Relaxed surfaces of TcGeO4 (P2/c)

Miller indices refer to the conventional cell with roughly a = 4.5 Å, b = 5.5 Å, c = 4.8 Å, beta = 90.5°. A slab's termination, or an adsorbate's site, needn't be the most stable one. Unless it was free, the lattice is the bulk crystal's, which may come from another functional.

A (100) slab (6 Ge, 24 O and 6 Tc atoms), relaxed in r2SCAN with the first 12 atoms held:
36
Lattice="4.8965 0 0 0 5.4887 0 0 0 26.8572" pbc="T T F"
Ge 3.673 1.97 11.694
Ge 1.225 3.518 11.694
O 0.357 2.132 12.698
O 2.805 3.357 12.698
O 2.895 0.693 12.821
O 0.447 4.796 12.821
Tc 1.226 0.786 13.931
Tc 3.675 4.702 13.931
O 4.454 0.693 15.041
O 2.006 4.796 15.041
O 2.096 2.132 15.163
O 4.544 3.357 15.163
Ge 3.701 1.863 7.175
Ge 1.253 3.625 7.175
O 0.434 2.12 8.125
O 2.882 3.368 8.126
O 2.856 0.641 8.339
O 0.407 4.848 8.34
Tc 1.21 0.816 9.46
Tc 3.658 4.672 9.46
O 4.428 0.695 10.554
O 1.98 4.793 10.554
O 2.099 2.149 10.682
O 4.548 3.34 10.682
Ge 3.671 1.95 16.167
Ge 1.222 3.538 16.167
O 0.399 2.097 17.162
O 2.846 3.39 17.162
O 2.903 0.736 17.33
O 0.454 4.751 17.33
Tc 1.399 1.013 18.528
Tc 3.847 4.473 18.529
O 4.665 0.472 19.316
O 2.217 5.013 19.316
O 1.803 2.203 19.588
O 4.252 3.283 19.589

A (110) slab (6 Ge, 24 O and 6 Tc atoms), relaxed in r2SCAN:
36
Lattice="4.8965 0 0 -0.0022 7.0811 0 0 0 23.9716" pbc="T T F"
O 0.481 0.136 7.121
O 2.309 3.616 7.369
O 4.669 4.602 8.041
O 2.971 1.132 8.062
Tc 3.969 6.488 8.146
Ge 3.654 2.891 8.246
O 0.396 2.364 8.781
O 2.122 5.831 8.834
Tc 1.179 0.492 8.885
Ge 1.353 4.121 8.856
O 2.848 3.356 9.804
O 4.508 6.855 9.918
O 0.476 4.396 10.57
O 2.116 0.827 10.779
Ge 3.633 0.11 11.59
O 4.565 1.834 11.582
Tc 3.789 3.708 11.565
O 2.869 5.471 11.587
Ge 1.265 1.316 12.381
O 2.027 3.037 12.384
Tc 1.107 4.8 12.406
O 0.331 6.673 12.389
O 2.782 0.6 13.192
O 4.42 4.112 13.401
O 0.388 1.653 14.053
O 2.048 5.152 14.166
Tc 3.719 0.935 15.086
O 2.775 2.677 15.137
Ge 3.543 4.387 15.115
O 4.5 6.144 15.19
Ge 1.242 5.616 15.725
Tc 0.927 2.02 15.825
O 1.927 0.295 15.909
O 0.227 3.906 15.929
O 2.587 4.891 16.602
O 4.417 1.291 16.85

A (10-1) slab (8 Ge, 32 O and 8 Tc atoms), relaxed in r2SCAN with the first 20 atoms held:
48
Lattice="5.4887 0 0 0 6.6342 0 0 0 26.6443" pbc="T T F"
Ge 3.518 1.202 10.846
Tc 4.702 4.519 10.846
O 0.693 3.195 11.139
O 3.357 3.046 11.169
O 4.796 1.017 12.203
O 2.132 1.166 12.173
Ge 1.97 3.01 12.497
Tc 0.786 6.327 12.497
O 2.132 4.854 12.82
O 4.796 5.003 12.79
O 3.357 2.974 13.824
O 0.693 2.825 13.854
Tc 4.702 1.501 14.148
Ge 3.518 4.818 14.148
O 0.693 0.177 14.441
O 3.357 0.027 14.471
O 4.796 4.632 15.505
O 2.132 4.782 15.475
Tc 0.786 3.308 15.799
Ge 1.97 6.626 15.799
O 4.093 1.478 6.447
O 1.011 2.177 7.299
Ge 3.571 4.331 7.43
Tc 5.078 0.972 7.688
O 0.685 6.201 7.754
O 3.442 6.12 7.921
O 2.111 4.191 8.767
O 4.81 3.996 8.911
Tc 0.797 2.709 9.129
Ge 2.045 6.024 9.172
O 2.179 1.245 9.502
O 4.829 1.392 9.537
O 0.714 5.846 10.528
O 3.364 5.992 10.544
O 2.125 1.836 16.1
O 4.774 1.982 16.116
O 0.66 6.435 17.108
O 3.31 6.582 17.142
Ge 3.443 1.804 17.472
Tc 4.692 5.118 17.515
O 0.679 3.831 17.733
O 3.378 3.637 17.877
O 2.046 1.708 18.723
O 4.804 1.627 18.89
Tc 0.41 0.221 18.957
Ge 1.918 3.497 19.214
O 4.478 5.651 19.346
O 1.396 6.349 20.197

A (120) slab (10 Ge, 40 O and 10 Tc atoms), relaxed in r2SCAN:
60
Lattice="4.8965 0 0 -0.0044 10.4971 0 0 0 28.7209" pbc="T T F"
O 2.946 10.383 7.074
O 4.313 8.553 8.52
O 0.231 0.645 8.618
Tc 3.599 10.196 8.588
Ge 1.117 7.711 9.015
O 2.787 1.152 9.533
O 1.992 9.327 9.522
O 3.127 6.323 9.707
Ge 3.804 3.08 10.031
Tc 1.163 0.453 10.388
O 0.492 2.342 10.775
O 0.499 7.377 10.782
O 4.406 9.993 10.821
O 4.747 4.652 10.884
Tc 3.804 6.371 11.29
Ge 1.235 3.811 11.728
O 2.839 2.905 11.778
O 2.076 5.409 12.01
O 2.932 7.969 12.01
O 2.093 0.089 12.137
Ge 3.692 9.645 12.464
Tc 1.189 7.087 12.682
O 4.565 0.742 13.135
O 4.46 6.088 13.232
O 0.36 8.857 13.173
O 0.448 3.464 13.289
Tc 3.637 2.441 13.605
Ge 1.238 10.414 13.844
O 2.834 9.506 14.216
O 2.014 1.586 14.339
O 2.883 4.155 14.384
O 2.059 6.733 14.506
Ge 3.654 5.825 14.878
Tc 1.26 3.3 15.117
O 4.45 2.277 15.434
O 4.533 7.381 15.549
O 0.432 10.15 15.49
O 0.332 4.999 15.587
Tc 3.704 9.151 16.041
Ge 1.201 6.594 16.258
O 2.804 5.653 16.586
O 2.821 0.332 16.713
O 1.96 8.27 16.711
O 2.058 2.837 16.945
Ge 3.662 1.93 16.995
Tc 1.088 9.867 17.433
O 0.151 1.089 17.837
O 4.406 3.399 17.948
O 0.486 6.245 17.901
O 4.393 8.861 17.94
Tc 3.734 5.288 18.334
Ge 1.095 2.663 18.692
O 1.764 9.912 19.015
O 2.109 4.588 19.188
O 2.9 6.911 19.2
Ge 3.775 8.527 19.707
O 4.666 5.096 20.103
Tc 1.293 6.042 20.134
O 0.579 7.686 20.202
O 1.948 5.855 21.647
